Relaxed structures: P63/mmc Ti2InN(0001) on Pm-3m LaAlO3(110)

10 cells of Ti2InN(0001) on 4 of LaAlO3(110), with [1-100] along [1-10]; the film is strained by +0.6% and −1.5% in the plane and +0.4% along its normal. The learned potential PET-MAD placed the film on the substrate, for up to three pairs of terminations. DFT then relaxed up to 6 Å on each side of the interface, with the rest of the substrate held and the rest of the film rigid, and the same atoms of each slab alone.

The interface (28 Al, 20 In, 28 La, 20 N, 84 O and 40 Ti atoms), relaxed in r2SCAN+rVV10:
220
Lattice="0 5.3384 0 -15.0994 0 0 0 0 44.8" pbc="T T F"
O -13.211 4.324 6.713
O -9.436 4.324 6.713
O -5.662 4.324 6.713
O -1.887 4.324 6.713
O -11.324 2.528 7.614
O -7.549 2.528 7.614
O -3.774 2.528 7.614
O 0.001 2.528 7.614
La -11.324 5.275 7.678
La -7.549 5.275 7.678
La -3.774 5.275 7.678
La 0.001 5.275 7.678
Al -13.21 2.824 7.787
Al -9.435 2.824 7.787
Al -5.661 2.824 7.787
Al -1.886 2.824 7.787
O -13.21 1.278 8.922
O -9.435 1.278 8.922
O -5.661 1.278 8.922
O -1.886 1.278 8.922
O -13.212 3.895 9.239
O -9.437 3.895 9.239
O -5.662 3.895 9.239
O -1.887 3.895 9.239
Al -13.211 0.003 10.396
O -11.324 0.019 10.397
Al -9.436 0.003 10.396
O -7.549 0.019 10.397
Al -5.661 0.003 10.396
O -3.775 0.019 10.397
Al -1.887 0.003 10.396
O 0 0.019 10.397
La -11.326 2.647 10.423
La -7.551 2.647 10.423
La -3.777 2.647 10.423
La -0.002 2.647 10.423
O -13.211 1.38 11.691
O -9.436 1.38 11.691
O -5.662 1.38 11.691
O -1.887 1.38 11.691
O -13.21 4.064 11.805
O -9.435 4.064 11.805
O -5.66 4.064 11.805
O -1.885 4.064 11.805
La -11.325 0 13.073
La -7.55 0 13.073
La -3.775 0 13.073
La 0 0 13.073
Al -13.212 2.669 13.073
O -11.325 2.669 13.073
Al -9.437 2.669 13.073
O -7.55 2.669 13.073
Al -5.662 2.669 13.073
O -3.775 2.669 13.073
Al -1.887 2.669 13.073
O 0 2.669 13.073
O -13.212 1.335 14.408
O -9.437 1.335 14.408
O -5.662 1.335 14.408
O -1.887 1.335 14.408
O -13.212 4.004 14.408
O -9.437 4.004 14.408
O -5.662 4.004 14.408
O -1.887 4.004 14.408
Al -13.212 0 15.742
O -11.325 0 15.742
Al -9.437 0 15.742
O -7.55 0 15.742
Al -5.662 0 15.742
O -3.775 0 15.742
Al -1.887 0 15.742
O 0 0 15.742
La -11.325 2.669 15.742
La -7.55 2.669 15.742
La -3.775 2.669 15.742
La 0 2.669 15.742
O -13.212 1.335 17.077
O -9.437 1.335 17.077
O -5.662 1.335 17.077
O -1.887 1.335 17.077
O -13.212 4.004 17.077
O -9.437 4.004 17.077
O -5.662 4.004 17.077
O -1.887 4.004 17.077
La -11.325 0 18.412
La -7.55 0 18.412
La -3.775 0 18.412
La 0 0 18.412
Al -13.212 2.669 18.412
O -11.325 2.669 18.412
Al -9.437 2.669 18.412
O -7.55 2.669 18.412
Al -5.662 2.669 18.412
O -3.775 2.669 18.412
Al -1.887 2.669 18.412
O 0 2.669 18.412
O -13.255 4.002 19.744
O -9.384 4.024 19.74
O -5.715 4.024 19.74
O -1.844 4.002 19.744
O -13.22 1.34 19.755
O -1.879 1.34 19.755
O -9.429 1.361 19.786
O -5.67 1.361 19.786
La 0 2.652 21.044
O -11.328 5.293 20.969
O -3.772 5.293 20.969
Al -9.465 0.001 21.095
Al -5.635 0.001 21.095
O 0 0.054 21.116
La -11.318 2.666 21.09
La -7.55 2.695 21.083
La -3.781 2.666 21.09
Al -13.195 5.327 21.074
Al -1.905 5.327 21.074
O -7.55 0.056 21.157
O -13.054 1.292 22.447
O -2.044 1.293 22.446
O -13.189 3.975 22.419
O -9.512 3.982 22.412
O -5.587 3.983 22.411
O -1.91 3.976 22.419
O -9.587 1.31 22.516
O -5.512 1.31 22.515
O 0 2.461 23.503
O -7.55 2.632 23.537
La -7.55 0.082 23.696
Al -13.255 2.628 23.731
Al -1.844 2.628 23.731
La 0 5.261 23.702
Al -9.438 2.736 23.803
Al -5.661 2.736 23.803
La -11.355 5.334 23.756
La -3.744 5.334 23.756
O -11.367 2.767 23.991
O -3.732 2.767 23.991
O -13.543 3.773 25.169
O -1.555 3.773 25.169
O -9.186 4.118 25.168
O -5.912 4.118 25.168
Ti -12.086 2.604 26.357
Ti -3.011 2.604 26.357
Ti 0.001 2.666 26.393
Ti -13.507 0.017 26.518
Ti -1.591 0.017 26.519
Ti -9.028 2.594 26.624
Ti -6.069 2.594 26.624
Ti -7.549 5.111 26.628
Ti -10.427 5.28 26.647
Ti -4.67 5.28 26.647
N -13.569 1.793 27.591
N -1.528 1.793 27.591
N -12.038 4.398 27.64
N -3.059 4.398 27.64
N 0.001 4.434 27.564
N -10.551 1.733 27.671
N -7.549 1.66 27.727
N -4.546 1.733 27.671
N -9.043 4.352 27.831
N -6.054 4.352 27.831
Ti -12.089 0.881 28.744
Ti -3.008 0.881 28.744
Ti 0.001 0.886 28.712
Ti -13.588 3.531 28.709
Ti -1.51 3.53 28.709
Ti -9.062 0.828 28.835
Ti -6.035 0.828 28.835
Ti -10.607 3.47 28.793
Ti -4.49 3.47 28.793
Ti -7.549 3.458 28.87
In -15.097 2.608 31.17
In -12.078 2.608 31.17
In -9.058 2.608 31.17
In -6.038 2.608 31.17
In -3.018 2.608 31.17
In -13.588 5.277 31.17
In -10.568 5.277 31.17
In -7.548 5.277 31.17
In -4.528 5.277 31.17
In -1.508 5.277 31.17
Ti -12.08 0.826 33.53
Ti -9.06 0.826 33.53
Ti -6.041 0.826 33.53
Ti -3.021 0.826 33.53
Ti -0.001 0.826 33.53
Ti -13.59 3.495 33.53
Ti -10.57 3.495 33.53
Ti -7.551 3.495 33.53
Ti -4.531 3.495 33.53
Ti -1.511 3.495 33.53
N -13.591 1.72 34.64
N -10.572 1.72 34.64
N -7.552 1.72 34.64
N -4.532 1.72 34.64
N -1.512 1.72 34.64
N -12.082 4.389 34.64
N -9.062 4.389 34.64
N -6.042 4.389 34.64
N -3.022 4.389 34.64
N -0.002 4.389 34.64
Ti -12.081 2.611 35.754
Ti -9.061 2.611 35.754
Ti -6.041 2.611 35.754
Ti -3.021 2.611 35.754
Ti -0.001 2.611 35.754
Ti -13.591 5.28 35.754
Ti -10.571 5.28 35.754
Ti -7.551 5.28 35.754
Ti -4.531 5.28 35.754
Ti -1.511 5.28 35.754
In -12.086 0.82 38.209
In -9.066 0.82 38.209
In -6.046 0.82 38.209
In -3.026 0.82 38.209
In -0.007 0.82 38.209
In -13.596 3.489 38.209
In -10.576 3.489 38.209
In -7.556 3.489 38.209
In -4.536 3.489 38.209
In -1.516 3.489 38.209

The strained slab of P63/mmc Ti2InN(0001) alone (20 In, 20 N and 40 Ti atoms), relaxed in r2SCAN+rVV10:
80
Lattice="0 5.3384 0 -15.0994 0 0 0 0 25.6" pbc="T T F"
Ti -15.093 2.628 6.955
Ti -12.073 2.628 6.955
Ti -9.053 2.628 6.955
Ti -6.034 2.628 6.954
Ti -3.014 2.629 6.955
Ti -13.583 5.298 6.955
Ti -10.563 5.298 6.955
Ti -7.543 5.298 6.955
Ti -4.524 5.297 6.955
Ti -1.504 5.298 6.955
N -13.583 1.738 8.058
N -10.563 1.737 8.058
N -7.543 1.738 8.058
N -4.524 1.738 8.058
N -1.504 1.738 8.058
N -15.093 4.407 8.058
N -12.073 4.407 8.058
N -9.053 4.407 8.058
N -6.034 4.407 8.058
N -3.014 4.407 8.058
Ti -15.093 0.846 9.172
Ti -12.073 0.847 9.172
Ti -9.053 0.847 9.172
Ti -6.033 0.847 9.172
Ti -3.014 0.847 9.172
Ti -13.583 3.516 9.172
Ti -10.563 3.516 9.172
Ti -7.543 3.516 9.172
Ti -4.524 3.516 9.172
Ti -1.504 3.516 9.172
In -15.092 2.624 11.562
In -12.072 2.624 11.562
In -9.052 2.624 11.562
In -6.032 2.624 11.562
In -3.012 2.624 11.562
In -13.582 5.293 11.562
In -10.562 5.293 11.562
In -7.542 5.293 11.562
In -4.522 5.293 11.562
In -1.502 5.293 11.562
Ti -15.095 0.842 13.922
Ti -12.075 0.842 13.922
Ti -9.055 0.842 13.922
Ti -6.035 0.842 13.922
Ti -3.015 0.842 13.922
Ti -13.585 3.511 13.922
Ti -10.565 3.511 13.922
Ti -7.545 3.511 13.922
Ti -4.525 3.511 13.922
Ti -1.505 3.511 13.922
N -13.586 1.736 15.032
N -10.566 1.736 15.032
N -7.546 1.736 15.032
N -4.526 1.736 15.032
N -1.506 1.736 15.032
N -15.096 4.405 15.032
N -12.076 4.405 15.032
N -9.056 4.405 15.032
N -6.036 4.405 15.032
N -3.016 4.405 15.032
Ti -15.095 2.626 16.146
Ti -12.075 2.626 16.146
Ti -9.055 2.626 16.146
Ti -6.035 2.626 16.146
Ti -3.016 2.626 16.146
Ti -13.585 5.296 16.146
Ti -10.565 5.296 16.146
Ti -7.545 5.296 16.146
Ti -4.526 5.296 16.146
Ti -1.506 5.296 16.146
In -12.08 0.836 18.601
In -9.06 0.836 18.601
In -6.041 0.836 18.601
In -3.021 0.836 18.601
In -0.001 0.836 18.601
In -13.59 3.505 18.601
In -10.57 3.505 18.601
In -7.551 3.505 18.601
In -4.531 3.505 18.601
In -1.511 3.505 18.601
